Relaxed crystal structures

EuCd2As2 (P-3m1), relaxed in r2SCAN:
{"group": "P-3m1", "cell": {"a": 4.464, "c": 7.273}, "sites": [["Eu", "1a", 0, 0, 0], ["Cd", "2d", "1/3", "2/3", 0.3649], ["As", "2d", "1/3", "2/3", 0.7556]]}

EuBe2As2 (P-3m1), relaxed in r2SCAN:
{"group": "P-3m1", "cell": {"a": 3.913, "c": 6.933}, "sites": [["Eu", "1a", 0, 0, 0], ["Be", "2d", "1/3", "2/3", 0.3759], ["As", "2d", "1/3", "2/3", 0.7123]]}

SrBe2As2 (P-3m1), no spin, relaxed in r2SCAN:
{"group": "P-3m1", "cell": {"a": 3.945, "c": 7.095}, "sites": [["Sr", "1a", 0, 0, 0], ["Be", "2d", "1/3", "2/3", 0.3804], ["As", "2d", "1/3", "2/3", 0.7083]]}

EuBe2Ge2 (P4/nmm), relaxed in r2SCAN:
{"group": "P4/nmm", "origin": 2, "cell": {"a": 4.084, "c": 9.745}, "sites": [["Eu", "2c", 0.25, 0.25, 0.2476], ["Be", "2a", 0.75, 0.25, 0], ["Be", "2c", 0.25, 0.25, 0.6318], ["Ge", "2b", 0.75, 0.25, 0.5], ["Ge", "2c", 0.25, 0.25, 0.8695]]}

Li2EuSb2 (P4/nmm), relaxed in PBE:
{"group": "P4/nmm", "origin": 2, "cell": {"a": 4.541, "c": 11.658}, "sites": [["Eu", "2c", 0.25, 0.25, 0.25], ["Li", "2a", 0.75, 0.25, 0], ["Li", "2c", 0.25, 0.25, 0.6358], ["Sb", "2b", 0.75, 0.25, 0.5], ["Sb", "2c", 0.25, 0.25, 0.8572]]}

EuGa2Al2 (I4/mmm), relaxed in r2SCAN:
{"group": "I4/mmm", "cell": {"a": 4.276, "c": 10.916}, "sites": [["Eu", "2a", 0, 0, 0], ["Al", "4d", 0, 0.5, 0.25], ["Ga", "4e", 0, 0, 0.3861]]}

EuCr2Si2 (I4/mmm), relaxed in r2SCAN:
{"group": "I4/mmm", "cell": {"a": 4.077, "c": 10.892}, "sites": [["Eu", "2a", 0, 0, 0], ["Cr", "4d", 0, 0.5, 0.25], ["Si", "4e", 0, 0, 0.3884]]}
